Relaxed structures from a DFT study of Ni substituting for Si at the (111) twin boundary in MnP-type NiSi

They can include metastable forms and reference structures, such as a clean host or a free molecule. Learned potentials proposed many of the starting structures, and made any amorphous part.

A bicrystal and its third vector (Ni121Si119), relaxed in r2SCAN:
240
Lattice="10.3848 6.2326 0 -7.9396 6.2326 0 0 0 25.3193" pbc="T T T"
Ni 0.086 1.313 0
Ni -0.803 5.015 0
Ni 5.306 5.014 0
Ni -1.737 7.548 0
Ni 4.361 7.547 0
Ni 3.468 11.247 0
Si -4.035 7.245 1.132
Si 2.064 7.244 1.133
Si 8.178 7.251 1.135
Ni 2.17 2.553 1.294
Si -0.045 3.246 1.299
Si -2.489 4.269 1.335
Si 3.619 4.259 1.332
Ni 0.336 8.786 1.301
Ni 6.447 8.792 1.298
Si -1.876 9.48 1.302
Si 4.229 9.48 1.298
Si 1.781 10.498 1.333
Ni -4.712 5.043 1.534
Ni 1.397 5.042 1.537
Ni 7.501 5.046 1.546
Si -6.45 6.584 1.649
Si 5.766 6.587 1.647
Si -0.343 6.58 1.658
Ni 3.545 6.247 2.474
Ni -2.562 6.25 2.489
Ni 9.651 6.25 2.482
Ni -1.707 2.535 2.761
Ni -3.534 8.758 2.758
Ni 2.565 8.761 2.754
Si 2.126 2.178 3.495
Si 0.297 8.41 3.507
Si 6.405 8.413 3.5
Ni 0.417 3.701 3.668
Ni -1.414 9.927 3.677
Ni 4.692 9.931 3.658
Si -4.302 5.482 3.797
Si 1.809 5.484 3.799
Si 7.914 5.485 3.805
Si -1.831 4.505 3.9
Si 4.276 4.501 3.877
Si 2.44 10.733 3.883
Ni -6.534 6.246 3.995
Ni -0.422 6.246 4.013
Ni 5.685 6.245 3.994
Si -0.313 1.542 4.246
Si 3.96 7.768 4.232
Si -2.144 7.768 4.257
Ni -4.399 7.482 4.981
Ni 1.703 7.477 4.995
Ni 7.817 7.491 4.99
Ni -3.553 3.745 5.243
Ni 2.561 3.739 5.228
Ni 0.726 9.973 5.247
Si 4.568 9.655 5.939
Si 0.303 3.451 5.958
Si -1.527 9.654 5.968
Ni -1.406 4.975 6.199
Ni 4.701 4.964 6.157
Ni 2.868 11.193 6.163
Si -6.129 6.737 6.301
Si -0.004 6.729 6.342
Si 6.097 6.726 6.304
Si -3.664 5.74 6.379
Si 2.442 5.724 6.39
Si 8.557 5.742 6.377
Ni -0.436 1.277 6.53
Ni 3.845 7.493 6.512
Ni -2.263 7.493 6.55
Si 3.969 2.796 6.739
Si -2.139 2.815 6.754
Si 2.126 9.012 6.76
Ni 1.713 2.498 7.454
Ni -0.129 8.702 7.499
Ni 5.984 8.718 7.451
Ni -5.389 4.976 7.683
Ni 0.729 4.992 7.743
Ni 6.836 4.982 7.7
Si 4.578 4.689 8.44
Si 2.747 10.922 8.44
Si -1.5 4.723 8.522
Ni -3.257 6.218 8.688
Ni 2.862 6.216 8.679
Ni 8.978 6.231 8.673
Si -0.015 1.771 8.814
Si 4.261 7.952 8.79
Si -5.486 6.982 8.865
Si 6.733 6.975 8.889
Si -1.817 7.907 8.859
Ni -2.266 2.53 9.023
Ni 3.854 2.531 9.02
Si 0.626 6.936 9.006
Ni 2.003 8.752 9.053
Si -3.969 4.056 9.171
Si 2.131 4.061 9.23
Si 0.321 10.306 9.185
Ni 5.993 3.699 9.906
Ni 4.151 9.93 9.906
Ni -0.101 3.718 9.961
Ni -7.219 6.21 10.193
Ni 4.984 6.211 10.207
Ni -1.062 6.199 10.397
Si -3.333 5.858 11.01
Si 2.719 5.852 11.028
Si 8.888 5.914 11.023
Ni -5.03 7.391 11.115
Ni 7.145 7.432 11.151
Si 0.749 1.965 11.27
Si -1.839 3.013 11.325
Ni 1.052 7.427 11.27
Si 4.914 8.193 11.331
Si 4.338 2.982 11.365
Ni -4.034 3.664 11.379
Ni 2.2 3.673 11.405
Si -1.162 8.246 11.355
Si 2.496 9.239 11.375
Ni 0.284 9.947 11.383
Si -5.743 5.209 11.528
Si 6.481 5.226 11.528
Ni -0.988 1.228 12.66
Ni -0.032 3.574 12.66
Ni 4.204 4.935 12.659
Ni -2.024 4.973 12.659
Si 0.207 5.779 12.657
Ni 3.243 7.449 12.659
Ni -2.854 7.456 12.66
Ni 2.371 11.175 12.658
Si -5.744 5.209 13.791
Si 6.48 5.225 13.792
Ni -4.035 3.663 13.94
Ni 2.2 3.673 13.914
Si 2.495 9.24 13.942
Ni 0.283 9.945 13.936
Si 0.749 1.964 14.049
Si -1.84 3.014 13.994
Si 4.339 2.982 13.954
Ni 1.052 7.426 14.047
Si -1.162 8.245 13.964
Si 4.914 8.191 13.988
Ni -5.03 7.391 14.205
Ni 7.145 7.431 14.168
Si -3.333 5.857 14.308
Si 2.72 5.851 14.29
Si 8.889 5.913 14.295
Ni -1.063 6.198 14.921
Ni -7.219 6.21 15.127
Ni 4.984 6.21 15.114
Ni -0.101 3.718 15.358
Ni 5.993 3.698 15.413
Ni 4.151 9.929 15.413
Si -3.97 4.055 16.148
Si 2.13 4.061 16.089
Si 0.32 10.306 16.134
Ni -2.266 2.53 16.295
Ni 3.854 2.532 16.298
Si 0.626 6.936 16.311
Ni 2.003 8.752 16.265
Si 6.733 6.976 16.43
Si -0.016 1.771 16.505
Si -5.487 6.983 16.455
Si -1.819 7.906 16.461
Si 4.26 7.952 16.53
Ni -3.259 6.218 16.63
Ni 2.861 6.216 16.64
Ni 8.978 6.231 16.645
Si -1.501 4.723 16.796
Si 4.577 4.688 16.879
Si 2.747 10.922 16.879
Ni -5.389 4.976 17.636
Ni 0.728 4.993 17.576
Ni 6.836 4.982 17.62
Ni -0.13 8.701 17.82
Ni 1.713 2.498 17.866
Ni 5.983 8.718 17.868
Si -2.139 2.814 18.564
Si 3.968 2.796 18.58
Si 2.125 9.011 18.559
Ni -0.436 1.278 18.789
Ni -2.264 7.492 18.769
Ni 3.844 7.492 18.808
Si -3.664 5.739 18.939
Si 2.442 5.723 18.929
Si 8.557 5.742 18.941
Si -6.129 6.737 19.019
Si -0.005 6.729 18.977
Si 6.097 6.725 19.016
Ni -1.406 4.975 19.12
Ni 4.701 4.964 19.162
Ni 2.868 11.192 19.156
Si 0.303 3.451 19.362
Si -1.528 9.654 19.351
Si 4.568 9.655 19.381
Ni -3.553 3.745 20.076
Ni 2.561 3.739 20.091
Ni 0.726 9.973 20.071
Ni -4.399 7.48 20.338
Ni 1.703 7.476 20.323
Ni 7.817 7.49 20.329
Si -0.313 1.542 21.074
Si -2.144 7.768 21.063
Si 3.96 7.767 21.088
Ni -6.533 6.245 21.324
Ni -0.422 6.246 21.306
Ni 5.685 6.244 21.325
Si -1.83 4.505 21.419
Si 4.276 4.501 21.442
Si 2.441 10.733 21.435
Si -4.302 5.48 21.523
Si 1.808 5.484 21.52
Si 7.915 5.484 21.515
Ni -1.413 9.927 21.644
Ni 0.418 3.7 21.653
Ni 4.693 9.93 21.663
Si 2.126 2.178 21.824
Si 0.297 8.409 21.812
Si 6.406 8.412 21.82
Ni -1.708 2.535 22.559
Ni -3.534 8.758 22.561
Ni 2.565 8.761 22.565
Ni 3.545 6.247 22.845
Ni 9.651 6.25 22.836
Ni -2.562 6.25 22.83
Si -6.45 6.584 23.67
Si -0.343 6.58 23.66
Si 5.766 6.587 23.671
Ni -4.712 5.043 23.785
Ni 1.397 5.042 23.783
Ni 7.501 5.046 23.774
Ni 2.17 2.553 24.026
Si -0.045 3.246 24.02
Si -2.489 4.269 23.984
Si 3.619 4.259 23.987
Ni 0.336 8.786 24.018
Ni 6.447 8.792 24.022
Si -1.876 9.48 24.017
Si 4.229 9.48 24.022
Si 1.781 10.498 23.986
Si -4.035 7.245 24.187
Si 2.064 7.244 24.187
Si 8.178 7.251 24.185
